Relaxed surfaces of Sr2ZnUO6 (P21/c)

Miller indices refer to the conventional cell with roughly a = 5.8 Å, b = 5.8 Å, c = 10.0 Å, beta = 125.2°. A slab's termination, or an adsorbate's site, needn't be the most stable one. Unless it was free, the lattice is the bulk crystal's, which may come from another functional.

A (011) slab (72 O, 24 Sr, 12 U and 12 Zn atoms), relaxed in r2SCAN:
120
Lattice="11.5942 0 0 5.7604 10.0521 0 0 0 29.6762" pbc="T T F"
Zn 5.767 10.016 8.349
O 7.158 3.731 8.378
Zn 8.384 5.111 8.383
O 7.865 6.873 8.528
O 12.781 3.829 8.703
O 16.135 8.686 8.687
O 7.579 9.937 8.654
Sr 8.379 1.586 8.762
O 10.818 1.589 8.938
Sr 2.961 1.999 8.924
O 10.252 8.687 8.994
Sr 5.482 6.508 9.068
O 14.038 6.65 9.131
O 13.185 9.474 9.063
O 5.376 1.647 9.186
O 9.987 4.607 9.22
O 4.266 4.268 9.302
Sr 11.593 6.641 9.287
U 8.568 8.416 9.874
U 11.511 3.313 10.04
U 5.85 3.337 10.103
U 14.455 8.324 10.062
O 1.521 2.269 10.932
O 7.483 2.374 10.946
O 6.926 8.057 10.986
Sr 11.521 10.035 11.043
O 6.35 5.12 11.067
O 11.951 5.026 11.227
O 9.707 7.151 11.183
Sr 2.859 4.923 11.332
O 4.127 7.14 11.261
O 12.768 7.864 11.343
O 14.887 9.946 11.291
O 9.016 9.982 11.262
Sr 11.574 0.158 11.409
O 10.333 2.696 11.576
Sr 8.806 4.893 11.556
O 4.524 2.732 11.662
Zn 2.926 1.674 12.419
Zn 5.76 6.623 12.434
Zn 8.621 1.611 12.473
Zn 11.563 6.679 12.491
O 7.001 0.579 13.275
O 1.286 0.713 13.431
Sr 8.604 8.476 13.366
O 2.42 3.438 13.534
Sr 14.402 8.458 13.465
O 8.241 3.378 13.602
O 7.472 6.21 13.612
O 5.421 8.36 13.606
O 10.326 5.412 13.68
O 4.552 5.473 13.685
O 13.238 6.239 13.743
Sr 5.699 3.189 13.834
Sr 11.548 3.214 13.824
O 11.048 8.268 13.768
O 9.985 0.939 13.927
O 4.149 0.926 14.023
U 2.862 4.968 14.838
U 8.659 4.968 14.838
U 5.742 9.994 14.838
U 11.539 9.994 14.838
O 7.333 8.997 15.749
O 13.168 9.011 15.653
Sr 11.619 6.747 15.842
O 6.27 1.668 15.908
O 4.08 3.697 15.933
Sr 5.77 6.722 15.852
O 6.992 4.524 15.997
O 12.766 4.464 15.991
O 11.897 1.576 16.07
O 9.846 3.726 16.064
O 14.898 6.499 16.142
O 9.077 6.558 16.075
Sr 2.915 1.479 16.211
O 16.031 9.223 16.246
Sr 8.714 1.46 16.311
O 10.317 9.357 16.402
Zn 5.755 3.258 17.185
Zn 11.558 3.313 17.242
Zn 8.696 8.325 17.203
Zn 14.392 8.262 17.257
O 12.794 7.204 18.014
Sr 8.511 5.043 18.12
O 6.985 7.24 18.1
O 4.55 2.072 18.333
Sr 14.459 5.013 18.344
Sr 5.744 9.778 18.267
O 13.191 2.796 18.415
O 5.366 4.911 18.45
O 8.191 10.043 18.385
O 14.062 10.007 18.414
O 7.61 2.785 18.493
O 10.968 4.816 18.609
Sr 11.557 9.954 18.633
O 10.392 1.879 18.69
O 9.835 7.562 18.73
O 15.797 7.667 18.744
U 2.862 1.613 19.615
U 5.807 6.623 19.636
U 11.468 6.6 19.573
U 8.75 1.521 19.802
Sr 5.724 3.296 20.389
O 13.052 5.668 20.374
O 3.279 3.286 20.545
O 7.331 5.33 20.457
O 11.942 8.289 20.49
O 4.133 0.462 20.614
Sr 11.836 3.428 20.608
O 7.066 1.249 20.682
O 6.5 8.347 20.738
Sr 14.357 7.938 20.752
Sr 8.939 8.35 20.914
O 9.739 -0.001 21.022
O 1.183 1.25 20.989
O 4.536 6.107 20.973
O 9.453 3.064 21.148
Zn 8.934 4.825 21.293
O 10.16 6.206 21.298
Zn 5.717 9.973 21.327

A (011) slab (36 O, 12 Sr, 6 U and 6 Zn atoms), relaxed in r2SCAN with the first 20 atoms held:
60
Lattice="5.7971 0 0 -0.0367 10.0521 0 0 0 28.8441" pbc="T T F"
Zn 0 3.389 12.462
Zn 2.88 8.415 12.462
O 4.564 9.421 13.294
Sr 2.953 1.592 13.488
O 3.329 6.672 13.57
O 0.449 1.775 13.749
O 4.114 3.849 13.684
O 1.245 4.628 13.661
Sr 0.036 6.86 13.827
O 1.635 9.145 14.024
U 0.018 0.058 14.838
U 2.899 5.084 14.838
O 4.162 1.023 15.652
Sr 5.761 3.308 15.849
O 5.348 8.393 15.927
O 4.552 5.539 16.015
O 1.683 6.319 15.993
O 2.468 3.495 16.107
Sr 2.844 8.576 16.188
O 1.234 0.747 16.382
Zn 0.013 0.166 8.293
Zn 3.211 5.017 8.362
O 4.464 6.373 8.404
O 3.993 0.293 8.504
O 3.669 3.257 8.513
O 1.289 1.44 8.611
O 0.502 8.565 9.029
O 1.629 5.665 9.13
Sr 2.895 8.276 9.051
Sr 0.206 3.495 9.209
U 3.043 1.683 9.823
U -0.006 6.75 10.03
O 4.767 2.075 10.971
O 1.893 2.926 11.044
O 4.23 7.695 10.974
O 2.594 0.06 11.077
O 5.337 4.982 11.085
Sr 0.099 9.957 11.411
O 1.304 7.396 11.516
Sr 2.847 5.191 11.615
Zn 0.005 6.813 17.315
Zn 2.958 1.733 17.368
O 4.604 2.768 17.947
O 3.422 9.999 18.214
O 4.089 7.215 18.333
Sr 2.897 5.044 18.391
O 1.265 8.052 18.386
O 0.417 5.173 18.454
Sr 0.131 0.166 18.757
O 1.712 2.451 18.797
U 5.77 3.407 19.577
U 2.973 8.486 19.619
O 4.166 4.338 20.367
O 5.188 1.754 20.57
Sr 0.031 6.565 20.559
O 2.502 6.817 20.577
O 4.716 8.725 20.571
O 1.928 9.914 20.554
Sr 2.826 2.161 21.017
O 1.153 4.083 21.026

A (10-1) slab (24 O, 8 Sr, 4 U and 4 Zn atoms), relaxed in r2SCAN:
40
Lattice="5.8369 0 0 0 8.1839 0 0 0 27.4194" pbc="T T F"
O 1.547 0.018 7.99
O 4.625 7.995 8.259
Sr 0.01 1.815 9.113
O 3.231 2.273 9.158
U 2.974 0.063 9.286
Sr 0.225 6.364 9.407
O 2.795 6.013 9.649
Zn 2.801 4.063 9.708
O 0.847 3.895 10.255
O 1.348 0.316 10.631
O 4.189 0.155 10.996
O 3.969 3.933 11.344
O 5.768 6.142 11.898
U 5.809 4.096 12.214
Sr 3.117 6.216 12.247
Zn 0.038 0.02 12.295
Sr 2.78 1.906 12.255
O 0.076 2.068 12.613
O 1.688 4.339 13.347
O 1.787 7.938 13.45
O 4.705 4.351 13.969
O 4.606 7.95 14.073
O 2.994 2.037 14.806
Zn 2.956 4.085 15.124
U 2.89 0.009 15.205
Sr 5.699 2.199 15.164
Sr 0.198 6.073 15.172
O 2.849 6.147 15.522
O 1.051 0.172 16.075
O 1.271 3.95 16.423
O 4.266 3.789 16.788
O 3.765 0.21 17.164
Zn 5.719 0.042 17.711
O 5.714 6.276 17.771
Sr 3.144 5.925 18.013
U 0.055 4.042 18.134
O 0.313 1.832 18.261
Sr 2.928 2.29 18.307
O 1.706 4.293 19.16
O 4.465 4.087 19.43

A (010) slab (24 O, 8 Sr, 4 U and 4 Zn atoms), relaxed in r2SCAN:
40
Lattice="5.7971 0 0 -0.0367 8.1839 0 0 0 27.4898" pbc="T T F"
O 4.494 4.392 7.921
O 1.71 3.877 8.278
Sr 2.912 5.91 9.131
U 0.025 4.08 9.256
O 5.465 1.885 9.377
O 0.404 6.333 9.444
Sr 2.976 2.23 9.607
Zn 5.695 0.001 9.682
O 3.779 7.899 10.383
O 4.188 4.344 10.602
O 1.23 3.865 10.989
O 1.119 0.256 11.268
Sr -0.02 6.051 12.055
O 3.27 2.026 12.158
Zn 2.908 4.102 12.319
U 2.843 8.167 12.273
Sr 0.006 2.146 12.431
O 2.484 6.131 12.424
O 4.554 7.893 13.404
O 4.648 4.35 13.481
O 1.768 0.259 14.009
O 1.674 3.801 14.086
O 5.401 2.039 15.066
Sr 2.886 6.238 15.059
Zn 0.028 0.01 15.171
U 5.76 4.075 15.217
O 0.353 6.118 15.331
Sr 2.897 1.959 15.435
O 3.999 4.348 16.222
O 4.11 7.957 16.501
O 1.308 0.252 16.888
O 0.899 3.807 17.107
Zn 2.778 4.093 17.808
Sr 0.059 6.322 17.883
O 3.32 2.242 18.046
O 2.548 5.977 18.113
U 2.905 8.172 18.233
Sr 0.032 1.818 18.359
O 4.59 7.969 19.212
O 1.614 0.3 19.569

A (10-2) slab (36 O, 12 Sr, 6 U and 6 Zn atoms), relaxed in r2SCAN:
60
Lattice="5.8369 0 0 0 10.0503 0 0 0 29.5815" pbc="T T F"
O 5.32 8.087 8.352
Zn 0.185 9.796 8.36
Sr 2.873 7.751 8.645
O 1.999 0.061 8.664
O 3.011 2.962 8.656
O 1.223 5.67 9.014
Sr 5.594 3.505 9.147
O 4.948 1.005 9.242
O 4.192 5.71 9.412
U 2.979 1.558 9.939
U 5.773 6.764 10.076
O 1.267 2.486 10.825
O 1.581 7.823 10.789
O 4.139 2.842 11.235
Sr 2.644 4.854 11.17
O 4.623 7.928 11.306
Sr 0.191 0.043 11.415
O 2.924 0.264 11.495
O 0.137 5.261 11.586
Zn 5.806 3.368 12.426
Zn 2.894 8.363 12.383
O 2.99 6.456 13.21
O 5.717 1.475 13.357
Sr 3.108 1.727 13.587
O 1.704 3.822 13.564
Sr 5.632 6.735 13.616
O 1.215 8.898 13.605
O 4.577 4.102 13.989
O 4.172 9.132 14.006
U 2.902 5.047 14.734
U 5.821 0.022 14.848
O 1.659 0.968 15.593
O 1.253 5.988 15.575
O 4.623 1.247 16.018
Sr 0.19 3.342 15.995
O 4.133 6.222 15.976
Sr 2.713 8.385 15.966
O 2.799 3.595 16.224
O 0.072 8.664 16.371
Zn 2.888 1.702 17.155
Zn 5.812 6.757 17.199
O 3.055 9.859 17.995
O 0.006 4.805 18.087
Sr 3.109 5.026 18.166
O 1.22 2.228 18.346
O 1.704 7.192 18.276
Sr 5.563 0.216 18.412
O 4.186 2.584 18.756
O 4.499 7.297 18.793
U 2.854 8.356 19.506
U 0.061 3.512 19.642
O 1.274 9.411 20.169
O 2.029 4.064 20.34
Sr 2.675 1.565 20.434
O 4.142 9.45 20.567
O 0.092 2.108 20.926
O 4.917 5.009 20.918
Sr 5.792 7.369 20.936
Zn 3.104 5.324 21.221
O 2.401 7.033 21.229

A (100) slab (36 O, 12 Sr, 6 U and 6 Zn atoms), relaxed in r2SCAN:
60
Lattice="5.8369 0 0 0 10.0079 0 0 0 29.6416" pbc="T T F"
O 1.977 9.616 8.335
Zn 0.139 9.735 8.361
O 1.204 3.822 8.72
O 4.742 8.403 8.704
Sr 2.905 1.877 8.983
Sr 0.006 6.262 8.961
O 2.476 6.61 9.096
O 5.394 1.327 9.174
O 4.247 4.064 9.255
U 2.896 8.354 9.85
U 0.005 3.22 10.146
O 3.184 0.078 10.82
O 0.263 5.124 11.109
O 1.222 8.02 11.098
O 1.723 2.574 11.167
Sr 2.906 5.039 11.168
O 4.078 7.427 11.394
Sr 5.591 9.963 11.463
O 4.653 2.563 11.699
Zn 5.791 6.664 12.397
Zn 2.938 1.661 12.525
O 1.263 0.664 13.337
O 1.758 5.803 13.332
Sr 2.716 8.287 13.463
O 4.162 0.388 13.636
Sr 0.183 3.412 13.645
O 4.584 5.476 13.655
O 0.091 8.097 13.902
O 2.769 3.117 13.995
U 2.934 5.04 14.812
U 0.016 9.969 14.83
O 5.687 1.885 15.647
O 3.01 6.912 15.739
Sr 3.101 1.589 15.996
O 1.244 4.614 16.006
O 1.665 9.533 15.986
Sr 5.634 6.722 16.179
O 4.182 4.337 16.305
O 4.676 9.207 16.31
Zn 0.02 3.341 17.116
Zn 2.873 8.346 17.245
O 1.734 2.439 17.942
Sr 2.672 5.046 18.179
O 1.159 7.582 18.248
O 4.642 2.427 18.475
O 4.14 6.99 18.544
O 3.181 9.885 18.532
Sr 5.824 9.971 18.474
O 0.265 4.923 18.822
U 2.923 1.782 19.496
U 5.814 6.655 19.792
O 1.328 0.938 20.387
O 2.475 3.675 20.467
O 5.394 8.399 20.545
Sr 5.823 3.124 20.659
Sr 2.924 8.748 20.68
O 4.122 1.18 20.922
O 1.824 6.607 20.938
Zn 3.057 5.275 21.28
O 4.895 5.394 21.307
